Relaxed structures from a DFT study of the reaction O-H* + Hf(NEt2)4 → O-Hf(NEt2)3* + HNEt2 (first ligand exchange) on hydroxylated monoclinic HfO2(-111), with 2.3 terminal OH and 2.3 bridging OH per nm²

They can include metastable forms and reference structures, such as a clean host or a free molecule. Learned potentials proposed many of the starting structures, and made any amorphous part.

A slab (C16H52Hf37N4O78), relaxed in r2SCAN+rVV10 with the first 45 atoms held:
187
Lattice="11.8704 0 0 -4.9449 11.0328 0 0 0 30" pbc="T T F"
H 5.751 0.775 6.004
H 0.148 4.439 6
H 6.411 8.122 6.001
O 6.536 0.742 6.556
O 0.933 4.409 6.553
O 7.196 8.091 6.554
H 7.313 2.317 6.789
H 1.708 5.995 6.787
H -3.897 9.674 6.787
O 7.827 3.063 7.194
O 2.221 6.74 7.193
O -3.384 10.418 7.194
O 10.59 0.437 7.717
O 4.985 4.115 7.717
O -0.62 7.793 7.717
O 4.18 0.523 7.891
O -1.425 4.201 7.891
O 4.84 7.878 7.891
O 1.743 1.992 8.309
Hf 9.5 2.307 8.263
O 8.008 5.67 8.308
Hf 3.895 5.984 8.263
O 2.403 9.348 8.307
Hf -1.71 9.662 8.263
Hf 6.26 0.164 8.485
O 8.253 0.694 8.528
Hf 3.756 2.563 8.468
Hf 0.655 3.841 8.484
O 2.648 4.372 8.528
Hf -1.849 6.241 8.467
Hf 6.92 7.519 8.484
O -2.957 8.05 8.527
Hf 4.416 9.918 8.467
Hf 0.508 0.409 8.787
Hf 6.774 4.087 8.787
Hf 1.168 7.764 8.787
O 5.817 2.115 9.188
O 0.213 5.793 9.187
O 6.478 9.47 9.187
O -0.555 2.245 9.378
O 5.71 5.923 9.378
O 0.105 9.6 9.378
O 8.502 3.201 9.729
O 2.897 6.879 9.728
O -2.708 10.556 9.728
O 3.701 2.77 10.432
O -1.906 6.448 10.434
O 4.362 10.127 10.437
O 6.617 0.145 10.79
O 1.009 3.826 10.781
O 7.275 7.508 10.792
O 0.206 0.298 10.941
O 6.47 3.98 10.94
O 0.864 7.658 10.94
Hf 5.495 1.977 11.294
Hf -0.111 5.654 11.292
Hf 6.146 9.336 11.299
Hf -0.267 2.279 11.54
O 4.223 0.414 11.604
O -1.383 4.091 11.604
Hf 5.996 5.962 11.556
O 4.884 7.768 11.606
Hf 0.391 9.636 11.556
O 9.631 1.676 11.684
Hf 8.511 3.49 11.75
O 4.027 5.361 11.684
O -1.588 9.037 11.683
Hf -2.694 10.854 11.749
Hf 2.907 7.171 11.756
Hf 8.365 0.116 11.996
Hf 2.757 3.802 11.979
Hf -2.847 7.473 11.984
O 1.776 1.797 12.347
O 8.03 5.471 12.351
O 2.43 9.147 12.357
O 7.236 1.947 12.501
O 1.629 5.631 12.496
O -3.977 9.309 12.516
O 4.552 3.004 12.84
O -1.055 6.676 12.844
O 5.208 10.332 12.868
O -0.266 2.565 13.564
O 5.996 6.261 13.601
O 0.379 9.91 13.585
O 8.808 3.514 13.908
O 3.216 7.181 13.924
O -2.388 10.883 13.924
O 2.43 3.677 14.07
O -3.18 7.342 14.085
O 3.09 11.025 14.09
Hf 1.48 1.696 14.491
Hf 7.746 5.351 14.489
Hf 2.121 9.031 14.494
O 5.601 1.393 14.764
Hf 7.594 1.925 14.814
Hf 4.502 3.223 14.799
O 0.003 5.069 14.764
Hf 1.997 5.604 14.816
Hf -1.101 6.882 14.805
Hf -3.616 9.299 14.761
Hf 5.151 10.576 14.842
O 0.247 0.116 14.927
O 6.284 8.765 14.87
Hf -1.255 3.466 15.028
O 6.516 3.766 14.975
O 0.91 7.445 14.997
Hf 5.011 7.15 15.093
Hf -0.596 10.839 15.082
O 9.673 1.58 15.406
O 4.07 5.24 15.422
O -1.52 8.899 15.373
O 3.264 1.698 15.538
O -2.344 5.324 15.534
O 3.91 9.004 15.514
O 0.424 2.701 16.101
O 6.706 6.32 16.1
O 1.109 10.056 16.096
H 0.938 3.446 16.509
H 1.618 10.799 16.512
O 7.315 1.347 16.747
O 1.714 5.022 16.749
H 7.213 6.69 16.848
O -3.653 9.016 16.817
H -2.687 9.001 16.943
H 6.299 10.62 17.128
H 8.088 1.344 17.319
H 2.506 5.001 17.293
H 4.553 10.288 17.39
H 1.969 0.24 17.487
H 3.632 7.93 17.525
H -1.238 10.908 17.465
H 7.303 4.445 17.607
H -2 5.705 17.709
C 5.528 10.427 17.894
H 10.143 1.524 18.143
H 3.217 2.215 18.054
H 4.829 6.724 18.102
H -1.642 7.382 18.064
C 2.828 0.102 18.15
C 4.093 7.478 18.408
H 8.776 3.929 18.451
C -2.057 6.46 18.5
C 7.753 4.293 18.59
N 5.889 9.216 18.606
C 10.385 0.653 18.76
C 3.135 1.44 18.817
N 8.413 6.72 18.848
H 0.06 8.766 18.781
H 3.3 6.965 18.962
Hf 7.859 8.705 19.046
N -2.373 10.029 19.028
H 0.448 10.47 18.986
H 7.195 3.501 19.094
H 11.343 0.849 19.248
H -0.135 5.859 19.258
C 4.769 8.553 19.265
H 4.066 1.415 19.385
C 7.724 5.57 19.428
H 9.624 0.548 19.537
H 2.325 1.707 19.499
C 0.052 9.59 19.499
H 6.68 5.86 19.597
C -1.143 6.029 19.645
H 4.009 9.287 19.572
H -1.483 5.096 20.1
C -1.351 9.833 20.053
H 5.136 8.087 20.187
H 0.74 9.345 20.311
H 8.129 5.335 20.424
H -1.086 6.786 20.428
H -1.65 8.974 20.662
H -1.322 10.683 20.753
N 7.518 8.672 21.093
H 6.046 10.151 21.054
H 1.272 0.326 21.292
H -3.019 7.136 21.528
C 6.804 9.768 21.744
H 6.572 6.279 22.1
C 8.139 7.774 22.056
C -4.163 10.926 22.167
H 6.253 9.404 22.623
H 0.207 0.676 22.669
C 7.153 6.876 22.805
H -3.138 8.339 22.794
H -3.382 10.593 22.855
H 6.454 7.453 23.412
H 7.686 6.198 23.476

A slab (C16H52Hf37N4O78), relaxed in r2SCAN+rVV10 with the first 45 atoms held:
187
Lattice="11.8704 0 0 -4.9449 11.0328 0 0 0 30" pbc="T T F"
H 5.751 0.775 6.004
H 0.148 4.439 6
H 6.411 8.122 6.001
O 6.536 0.742 6.556
O 0.933 4.409 6.553
O 7.196 8.091 6.554
H 7.313 2.317 6.789
H 1.708 5.995 6.787
H -3.897 9.674 6.787
O 7.827 3.063 7.194
O 2.221 6.74 7.193
O -3.384 10.418 7.194
O 10.59 0.437 7.717
O 4.985 4.115 7.717
O -0.62 7.793 7.717
O 4.18 0.523 7.891
O -1.425 4.201 7.891
O 4.84 7.878 7.891
O 1.743 1.992 8.309
Hf 9.5 2.307 8.263
O 8.008 5.67 8.308
Hf 3.895 5.984 8.263
O 2.403 9.348 8.307
Hf -1.71 9.662 8.263
Hf 6.26 0.164 8.485
O 8.253 0.694 8.528
Hf 3.756 2.563 8.468
Hf 0.655 3.841 8.484
O 2.648 4.372 8.528
Hf -1.849 6.241 8.467
Hf 6.92 7.519 8.484
O -2.957 8.05 8.527
Hf 4.416 9.918 8.467
Hf 0.508 0.409 8.787
Hf 6.774 4.087 8.787
Hf 1.168 7.764 8.787
O 5.817 2.115 9.188
O 0.213 5.793 9.187
O 6.478 9.47 9.187
O -0.555 2.245 9.378
O 5.71 5.923 9.378
O 0.105 9.6 9.378
O 8.502 3.201 9.729
O 2.897 6.879 9.728
O -2.708 10.556 9.728
O 3.7 2.77 10.432
O -1.907 6.447 10.433
O 4.361 10.126 10.437
O 6.617 0.144 10.791
O 1.009 3.826 10.782
O 7.274 7.508 10.791
O 0.206 0.299 10.941
O 6.47 3.979 10.94
O 0.864 7.657 10.939
Hf 5.494 1.976 11.294
Hf -0.111 5.654 11.291
Hf 6.146 9.336 11.299
Hf -0.267 2.278 11.54
O 4.223 0.414 11.605
O -1.383 4.091 11.606
Hf 5.996 5.961 11.556
O 4.884 7.767 11.607
Hf 0.391 9.635 11.556
O 9.63 1.676 11.683
Hf 8.51 3.49 11.75
O 4.027 5.36 11.684
O -1.589 9.037 11.682
Hf -2.694 10.854 11.749
Hf 2.907 7.17 11.756
Hf 8.365 0.115 11.995
Hf 2.757 3.801 11.98
Hf -2.848 7.472 11.983
O 1.776 1.797 12.348
O 8.028 5.471 12.351
O 2.43 9.146 12.356
O 7.236 1.947 12.502
O 1.629 5.629 12.497
O -3.978 9.309 12.515
O 4.551 3.003 12.84
O -1.055 6.676 12.843
O 5.207 10.333 12.867
O -0.266 2.563 13.564
O 5.995 6.259 13.602
O 0.377 9.907 13.585
O 8.807 3.515 13.908
O 3.215 7.18 13.925
O -2.388 10.882 13.924
O 2.43 3.675 14.072
O -3.181 7.341 14.083
O 3.088 11.022 14.089
Hf 1.481 1.694 14.492
Hf 7.744 5.351 14.49
Hf 2.122 9.03 14.494
O 5.598 1.39 14.763
Hf 7.593 1.923 14.811
Hf 4.501 3.22 14.801
O 0.002 5.067 14.762
Hf 1.997 5.603 14.816
Hf -1.101 6.882 14.803
Hf -3.617 9.296 14.761
Hf 5.15 10.575 14.843
O 0.247 0.115 14.927
O 6.283 8.764 14.863
Hf -1.255 3.466 15.026
O 6.514 3.764 14.974
O 0.909 7.444 14.997
Hf 5.012 7.149 15.094
Hf -0.597 10.835 15.082
O 9.67 1.58 15.405
O 4.068 5.238 15.423
O -1.524 8.896 15.376
O 3.263 1.694 15.543
O -2.344 5.325 15.534
O 3.911 9.003 15.514
O 0.422 2.701 16.101
O 6.706 6.321 16.099
O 1.109 10.055 16.097
H 0.935 3.445 16.51
H 1.617 10.8 16.51
O 7.31 1.347 16.745
O 1.711 5.025 16.749
O -3.665 9.01 16.816
H 7.203 6.651 16.876
H -2.702 8.999 16.956
H 6.282 10.615 17.108
H 8.083 1.346 17.317
H 2.502 5.007 17.294
H 4.531 10.317 17.386
H 1.972 0.226 17.504
H 3.541 7.994 17.544
H -1.244 10.859 17.472
H 7.158 4.419 17.616
H -2.106 5.612 17.734
C 5.513 10.44 17.881
H 10.171 1.544 18.122
H 3.264 2.167 18.078
H 4.737 6.767 18.075
H -1.712 7.285 18.053
C 2.83 0.064 18.162
C 4.019 7.528 18.41
H 8.61 3.879 18.478
C -2.153 6.384 18.508
C 7.597 4.273 18.605
N 5.859 9.226 18.593
C 10.403 0.672 18.741
C 3.169 1.39 18.838
N 8.319 6.686 18.833
H 0.009 8.664 18.785
H 3.236 7.019 18.98
Hf 7.82 8.688 19.037
N -2.391 9.988 19.032
H 0.44 10.357 18.986
H 7.016 3.504 19.119
H 11.371 0.851 19.216
H -0.254 5.755 19.301
C 4.734 8.582 19.263
H 4.104 1.342 19.399
C 7.596 5.563 19.424
H 9.649 0.584 19.527
H 2.369 1.672 19.526
C 0.023 9.489 19.502
H 6.559 5.883 19.581
H 3.994 9.329 19.587
C -1.262 5.957 19.672
H -1.63 5.044 20.145
C -1.373 9.768 20.056
H 5.105 8.101 20.175
H 0.706 9.228 20.313
H 7.987 5.331 20.426
H -1.194 6.731 20.439
H -1.693 8.918 20.668
H -1.322 10.618 20.755
H 6.047 10.177 21.031
N 7.475 8.658 21.084
H 1.298 0.293 21.308
H -3.107 7.086 21.524
C 6.783 9.77 21.731
H 6.456 6.301 22.099
C 8.069 7.746 22.051
C -4.159 10.901 22.174
H 6.208 9.417 22.598
H 0.225 0.663 22.673
C 7.058 6.879 22.802
H -3.191 8.295 22.787
H -3.397 10.543 22.869
H 6.381 7.476 23.414
H 7.573 6.182 23.468

A slab (C16H52Hf37N4O78), relaxed in r2SCAN+rVV10 with the first 45 atoms held:
187
Lattice="11.8704 0 0 -4.9449 11.0328 0 0 0 30" pbc="T T F"
H 5.751 0.775 6.004
H 0.148 4.439 6
H 6.411 8.122 6.001
O 6.536 0.742 6.556
O 0.933 4.409 6.553
O 7.196 8.091 6.554
H 7.313 2.317 6.789
H 1.708 5.995 6.787
H -3.897 9.674 6.787
O 7.827 3.063 7.194
O 2.221 6.74 7.193
O -3.384 10.418 7.194
O 10.59 0.437 7.717
O 4.985 4.115 7.717
O -0.62 7.793 7.717
O 4.18 0.523 7.891
O -1.425 4.201 7.891
O 4.84 7.878 7.891
O 1.743 1.992 8.309
Hf 9.5 2.307 8.263
O 8.008 5.67 8.308
Hf 3.895 5.984 8.263
O 2.403 9.348 8.307
Hf -1.71 9.662 8.263
Hf 6.26 0.164 8.485
O 8.253 0.694 8.528
Hf 3.756 2.563 8.468
Hf 0.655 3.841 8.484
O 2.648 4.372 8.528
Hf -1.849 6.241 8.467
Hf 6.92 7.519 8.484
O -2.957 8.05 8.527
Hf 4.416 9.918 8.467
Hf 0.508 0.409 8.787
Hf 6.774 4.087 8.787
Hf 1.168 7.764 8.787
O 5.817 2.115 9.188
O 0.213 5.793 9.187
O 6.478 9.47 9.187
O -0.555 2.245 9.378
O 5.71 5.923 9.378
O 0.105 9.6 9.378
O 8.502 3.201 9.729
O 2.897 6.879 9.728
O -2.708 10.556 9.728
O 3.698 2.772 10.433
O -1.901 6.449 10.435
O 4.361 10.108 10.435
O 6.612 0.146 10.784
O 1.009 3.833 10.785
O 7.273 7.515 10.804
O 0.207 0.292 10.942
O 6.468 3.983 10.947
O 0.861 7.649 10.937
Hf 5.489 1.984 11.295
Hf -0.111 5.657 11.297
Hf 6.15 9.33 11.301
Hf -0.267 2.278 11.539
Hf 0.388 9.63 11.532
O 4.22 0.416 11.607
O -1.378 4.091 11.616
Hf 5.989 5.969 11.613
O 4.882 7.769 11.625
O 9.626 1.676 11.663
Hf 8.51 3.49 11.735
O 4.022 5.359 11.694
O -1.595 9.038 11.669
Hf -2.699 10.856 11.75
Hf 2.916 7.166 11.762
Hf 8.366 0.115 11.975
Hf 2.757 3.793 11.985
Hf -2.844 7.471 11.986
O 1.769 1.801 12.342
O 8.05 5.474 12.324
O 2.422 9.138 12.345
O 7.233 1.952 12.492
O 1.635 5.631 12.516
O -3.976 9.3 12.55
O 4.548 3.005 12.849
O -1.055 6.684 12.853
O 5.222 10.351 12.855
O -0.284 2.519 13.565
O 6.006 6.233 13.643
O 0.359 9.886 13.555
O 8.789 3.513 13.886
O -2.421 10.895 13.901
O 3.207 7.198 13.973
O 3.068 11.032 14.04
O 2.424 3.65 14.078
O -3.184 7.317 14.097
Hf 7.747 5.334 14.437
Hf 1.462 1.681 14.505
Hf 2.097 9.03 14.477
O 5.583 1.389 14.728
O -0.002 5.059 14.722
Hf 7.579 1.915 14.768
Hf 4.484 3.212 14.819
Hf 1.997 5.592 14.799
Hf -1.106 6.861 14.824
O 6.269 8.724 14.849
Hf -3.625 9.265 14.77
Hf 5.145 10.596 14.822
O 0.261 0.074 15.002
Hf -1.265 3.467 15.021
O 6.507 3.748 15.011
O 0.894 7.435 15.039
Hf -0.614 10.835 15.015
Hf 4.96 7.236 15.259
O 9.645 1.584 15.376
O 4.056 5.228 15.433
O -1.591 8.966 15.36
O -2.333 5.304 15.524
O 3.872 9.097 15.47
O 3.249 1.658 15.575
O 0.385 2.688 16.089
O 1.048 10.052 16.073
O 6.755 6.173 16.158
H 0.916 3.452 16.475
H 1.587 10.806 16.459
H 6.423 5.373 16.614
O 7.303 1.193 16.675
O 1.675 4.871 16.693
O -3.828 8.606 16.854
H -1.643 7.614 16.983
H 6.304 9.963 16.96
H 9.81 0.005 17.183
H 7.675 3.527 17.241
H 2.461 4.8 17.24
H 8.071 1.193 17.252
H -2.981 8.828 17.261
H 4.669 3.853 17.493
H 2.268 7.338 17.507
N 5.056 7.733 17.553
C 5.496 10.258 17.628
H -0.605 6.442 17.805
H 3.624 9.27 17.844
H 5.767 2.503 17.869
H 8.864 4.65 17.883
H 4.34 5.79 17.874
C -1.328 7.261 17.968
H 0.224 8.781 17.992
C 4.668 9.064 18.09
C 8.007 4.035 18.16
C 5.112 3.26 18.307
C 4.23 6.776 18.328
Hf 7.286 7.009 18.289
H 6 10.77 18.448
C 2.74 7.102 18.465
C -0.6 8.438 18.62
H 9.36 2.461 18.734
N 6.959 4.943 18.655
N -2.513 6.814 18.66
H 4.294 2.748 18.821
H -1.291 9.276 18.773
H 2.211 6.241 18.879
C 8.466 2.951 19.135
H 2.566 7.943 19.135
H -1.107 4.501 19.17
H 4.726 9 19.184
H 7.708 2.182 19.295
C 5.868 4.189 19.266
H -4.187 9.54 19.328
H 4.626 6.711 19.354
H -0.202 8.165 19.599
H 5.159 4.878 19.72
H -0.048 5.752 19.815
C -1.006 5.249 19.959
C -2.178 6.233 19.967
H 8.733 3.373 20.106
H 6.248 3.579 20.097
N 6.892 7.796 20.136
H 8.803 5.722 20.346
C 7.284 9.191 20.291
H 6.409 9.833 20.486
H -1.953 7.018 20.705
H -0.96 4.726 20.917
H 6.198 6.117 21.123
H -2.631 8.888 21.185
H 4.371 7.852 21.319
C 6.433 7.158 21.357
C -3.535 9.471 21.363
H -3.269 10.53 21.354
C 5.217 7.815 22.009
H 7.246 7.113 22.099
H 5.432 8.837 22.327
H -3.904 9.233 22.361
H 4.911 7.253 22.894

A slab (C16H52Hf37N4O78), relaxed in r2SCAN+rVV10 with the first 45 atoms held:
187
Lattice="11.8704 0 0 -4.9449 11.0328 0 0 0 30" pbc="T T F"
H 5.751 0.775 6.004
H 0.148 4.439 6
H 6.411 8.122 6.001
O 6.536 0.742 6.556
O 0.933 4.409 6.553
O 7.196 8.091 6.554
H 7.313 2.317 6.789
H 1.708 5.995 6.787
H -3.897 9.674 6.787
O 7.827 3.063 7.194
O 2.221 6.74 7.193
O -3.384 10.418 7.194
O 10.59 0.437 7.717
O 4.985 4.115 7.717
O -0.62 7.793 7.717
O 4.18 0.523 7.891
O -1.425 4.201 7.891
O 4.84 7.878 7.891
O 1.743 1.992 8.309
Hf 9.5 2.307 8.263
O 8.008 5.67 8.308
Hf 3.895 5.984 8.263
O 2.403 9.348 8.307
Hf -1.71 9.662 8.263
Hf 6.26 0.164 8.485
O 8.253 0.694 8.528
Hf 3.756 2.563 8.468
Hf 0.655 3.841 8.484
O 2.648 4.372 8.528
Hf -1.849 6.241 8.467
Hf 6.92 7.519 8.484
O -2.957 8.05 8.527
Hf 4.416 9.918 8.467
Hf 0.508 0.409 8.787
Hf 6.774 4.087 8.787
Hf 1.168 7.764 8.787
O 5.817 2.116 9.188
O 0.213 5.793 9.187
O 6.478 9.47 9.187
O -0.556 2.245 9.378
O 5.71 5.923 9.378
O 0.104 9.6 9.378
O 8.502 3.201 9.728
O 2.897 6.879 9.728
O -2.708 10.556 9.728
O 3.701 2.768 10.434
O -1.906 6.447 10.434
O 4.361 10.128 10.436
O 6.616 0.147 10.791
O 1.009 3.825 10.783
O 7.275 7.509 10.789
O 0.205 0.299 10.94
O 6.47 3.976 10.94
O 0.864 7.656 10.941
Hf 5.494 1.976 11.296
Hf -0.113 5.654 11.294
Hf 6.145 9.337 11.299
Hf -0.267 2.278 11.542
Hf 5.999 5.959 11.545
O 4.224 0.413 11.609
O -1.383 4.091 11.608
O 4.882 7.768 11.605
Hf 0.391 9.634 11.556
O 9.628 1.68 11.687
O 4.025 5.358 11.684
O -1.587 9.037 11.684
Hf -2.695 10.854 11.749
Hf 8.51 3.495 11.752
Hf 2.906 7.171 11.754
Hf 8.365 0.116 11.996
Hf 2.756 3.797 11.983
Hf -2.848 7.47 11.985
O 1.774 1.795 12.349
O 8.031 5.473 12.349
O 2.429 9.149 12.356
O 7.236 1.948 12.509
O 1.629 5.626 12.501
O -3.977 9.311 12.513
O 4.549 2.996 12.848
O -1.057 6.676 12.847
O 5.203 10.34 12.863
O -0.265 2.564 13.566
O 6 6.255 13.578
O 0.378 9.902 13.588
O 8.803 3.532 13.917
O 3.204 7.189 13.914
O -2.394 10.888 13.924
O 2.428 3.663 14.079
O -3.186 7.34 14.082
O 3.087 11.016 14.096
Hf 1.478 1.692 14.5
Hf 7.736 5.366 14.508
Hf 2.129 9.029 14.501
O 5.597 1.388 14.774
Hf 7.593 1.929 14.808
Hf 4.497 3.21 14.809
O 0.001 5.071 14.759
Hf 1.992 5.605 14.808
Hf -1.105 6.891 14.812
O 6.269 8.768 14.81
Hf -3.624 9.295 14.763
Hf 5.147 10.571 14.841
O 0.242 0.115 14.939
Hf -1.256 3.475 15.022
O 6.508 3.762 14.98
O 0.909 7.449 15.002
Hf 5.013 7.151 15.051
Hf -0.602 10.826 15.074
O 9.669 1.585 15.39
O 4.056 5.243 15.404
O -1.547 8.903 15.366
O 3.911 8.992 15.546
O 3.26 1.676 15.574
O -2.339 5.343 15.56
O 0.413 2.705 16.104
O 6.664 6.334 16.062
O 1.109 10.061 16.103
H 0.931 3.452 16.504
H 1.615 10.811 16.506
O 1.72 5.007 16.742
O 7.333 1.365 16.754
O -3.766 8.979 16.809
H 6.952 6.439 17.033
H -2.825 8.947 17.073
H 6.514 10.733 17.229
H 8.138 1.328 17.279
H 2.527 4.955 17.262
H 4.748 10.455 17.271
H 5.46 4.686 17.441
H -1.23 10.371 17.462
H -0.875 7.03 17.619
H 8.171 4.653 17.768
H 0.255 8.381 17.803
H 10.38 1.721 17.94
C 5.656 10.612 17.897
H 1.459 0.36 18.03
H -2.575 5.937 18.092
H 2.814 1.449 18.257
C -0.284 7.603 18.347
H 3.593 7.913 18.283
H 3.063 9.589 18.286
C 5.621 4.502 18.504
C 8.444 5.404 18.525
C -1.62 10.398 18.522
C 2.357 0.531 18.629
H 6.32 3.669 18.601
C 10.392 0.894 18.652
N 7.346 6.365 18.678
N 5.876 9.439 18.72
H 0.446 6.91 18.773
C 3.453 8.791 18.922
N -2.186 9.138 18.925
H 4.676 4.188 18.954
Hf 7.672 8.422 18.98
H -0.716 10.611 19.113
H 9.456 0.902 19.215
C 6.11 5.765 19.216
H 5.326 6.526 19.154
H 11.209 1.066 19.355
C -1.201 8.19 19.421
H 9.694 3.974 19.536
C 4.755 9.172 19.623
H 2.059 0.68 19.669
H 2.682 8.556 19.66
C 8.894 4.675 19.786
H -1.733 7.374 19.932
H 8.083 4.101 20.237
H -0.575 8.661 20.197
H 6.225 5.538 20.284
H 5.053 8.365 20.294
H 4.566 10.037 20.277
H 9.278 5.367 20.537
H -4.432 10.426 20.78
N 7.565 8.364 21.037
H 7.682 6.362 21.543
C -4.252 9.711 21.596
H -2.109 9.964 21.562
C 7.524 7.319 22.042
H 5.373 7.046 22.169
H 6.787 9.88 22.297
C -2.932 10.074 22.271
H 1.992 0.074 22.626
C 6.217 7.243 22.833
H 8.359 7.423 22.753
H -2.729 9.436 23.132
H 6.011 8.169 23.372
H 6.266 6.438 23.57

A slab (C12H41Hf37N3O78), relaxed in r2SCAN+rVV10 with the first 45 atoms held:
171
Lattice="11.8704 0 0 -4.9449 11.0328 0 0 0 30" pbc="T T F"
H 5.751 0.775 6.004
H 0.148 4.439 6
H 6.411 8.122 6.001
O 6.536 0.742 6.556
O 0.933 4.409 6.553
O 7.196 8.091 6.554
H 7.313 2.317 6.789
H 1.708 5.995 6.787
H -3.897 9.674 6.787
O 7.827 3.063 7.194
O 2.221 6.74 7.193
O -3.384 10.418 7.194
O 10.59 0.437 7.717
O 4.985 4.115 7.717
O -0.62 7.793 7.717
O 4.18 0.523 7.891
O -1.425 4.201 7.891
O 4.84 7.878 7.891
O 1.743 1.992 8.309
Hf 9.5 2.307 8.263
O 8.008 5.67 8.308
Hf 3.895 5.984 8.263
O 2.403 9.348 8.307
Hf -1.71 9.662 8.263
Hf 6.26 0.164 8.485
O 8.253 0.694 8.528
Hf 3.756 2.563 8.468
Hf 0.655 3.841 8.484
O 2.648 4.372 8.528
Hf -1.849 6.241 8.467
Hf 6.92 7.519 8.484
O -2.957 8.05 8.527
Hf 4.416 9.918 8.467
Hf 0.508 0.409 8.787
Hf 6.774 4.087 8.787
Hf 1.168 7.764 8.787
O 5.817 2.115 9.188
O 0.213 5.793 9.187
O 6.478 9.47 9.187
O -0.555 2.245 9.378
O 5.71 5.923 9.378
O 0.105 9.6 9.378
O 8.502 3.201 9.729
O 2.897 6.879 9.728
O -2.708 10.556 9.728
O 3.7 2.757 10.429
O -1.903 6.46 10.444
O 4.359 10.117 10.431
O 6.608 0.144 10.789
O 1.005 3.832 10.788
O 7.286 7.502 10.802
O 0.203 0.292 10.938
O 6.476 3.981 10.938
O 0.865 7.662 10.951
Hf 5.497 1.971 11.286
Hf -0.13 5.671 11.323
Hf 6.157 9.329 11.29
Hf -0.271 2.278 11.529
Hf 6.002 5.963 11.537
O 4.226 0.412 11.624
O -1.388 4.087 11.593
O 4.883 7.772 11.606
Hf 0.387 9.639 11.608
O 9.623 1.678 11.666
Hf 8.513 3.488 11.749
O 4.018 5.367 11.666
Hf 2.901 7.182 11.743
O -1.579 9.028 11.698
Hf -2.684 10.84 11.75
Hf 8.358 0.119 11.975
Hf 2.758 3.807 11.955
Hf -2.814 7.45 12.027
O 1.774 1.783 12.329
O 8.044 5.469 12.365
O 2.425 9.161 12.358
O 7.225 1.944 12.504
O 1.627 5.638 12.509
O -3.965 9.302 12.511
O 4.567 3.013 12.824
O 5.204 10.359 12.832
O -1.062 6.636 12.912
O -0.277 2.568 13.554
O 5.99 6.225 13.564
O 0.355 9.893 13.65
O 8.809 3.481 13.898
O 3.201 7.205 13.903
O 2.425 3.68 14.028
O -2.38 10.866 13.961
O -3.154 7.346 14.149
O 3.097 11.029 14.08
Hf 1.472 1.682 14.45
Hf 7.732 5.345 14.483
Hf 2.1 9.039 14.494
O 6.246 8.752 14.699
Hf -3.65 9.31 14.74
O 5.605 1.421 14.826
Hf 7.6 1.928 14.804
Hf 4.505 3.245 14.769
Hf 1.994 5.598 14.767
Hf 5.138 10.563 14.791
O 0.221 0.107 14.939
O 0.004 5.058 14.856
Hf -1.261 3.434 15.048
O 6.519 3.784 14.995
Hf -1.113 6.841 14.987
Hf 4.994 7.162 15.012
O 0.92 7.43 15.028
Hf -0.613 10.913 15.238
O 9.678 1.56 15.427
O 4.081 5.263 15.377
O 3.251 1.739 15.47
O 9.485 5.25 15.526
O -1.525 8.943 15.527
O 3.927 9.014 15.566
O 0.463 2.648 16.065
O 6.681 6.407 16.101
O 1.192 10.079 16.088
H 1.014 3.386 16.441
H 7.186 7.156 16.479
H 1.713 10.813 16.501
O 1.852 4.852 16.684
O -3.835 8.884 16.706
O 7.376 1.38 16.763
H 2.718 4.784 17.097
H 8.214 1.334 17.233
H -0.574 4.485 17.254
H 1.965 0.891 17.389
H 0.625 8.112 17.433
N -1.153 7.007 17.501
H 4.015 2.544 17.567
H 0.871 6.4 17.622
N -1.177 10.857 17.644
Hf -2.171 8.886 17.657
H 9.042 5.807 17.791
C 0.247 7.23 17.961
C 2.78 0.835 18.115
C -1.109 4.586 18.198
C -1.839 5.922 18.237
H 5.573 0.71 18.339
H 10.067 3.753 18.336
H 0.627 10.008 18.304
C 3.329 2.24 18.358
H 2.498 2.947 18.384
H 7.339 10.083 18.608
C 0.007 10.867 18.558
H 6.345 7.787 18.72
H -0.333 4.503 18.962
H 2.327 0.49 19.055
H 3.867 2.319 19.302
H -2 6.2 19.284
C 0.461 7.402 19.46
C 6.265 8.496 19.547
N -3.116 8.832 19.514
H 5.315 9.028 19.454
C 7.434 9.476 19.511
H 1.523 7.583 19.643
H -0.082 8.25 19.879
H 0.177 6.512 20.024
C -0.294 10.826 20.055
H -1.018 10.05 20.303
H 4.253 0.732 20.437
H -4.52 10.18 20.351
H 6.236 7.927 20.479
H 0.633 10.619 20.595
H -1.835 7.753 20.748
C -2.859 8.129 20.766
H 8.372 7.236 20.851
C -3.036 8.96 22.038
H -2.485 9.9 21.979
H -4.083 9.196 22.232
H -2.663 8.4 22.898
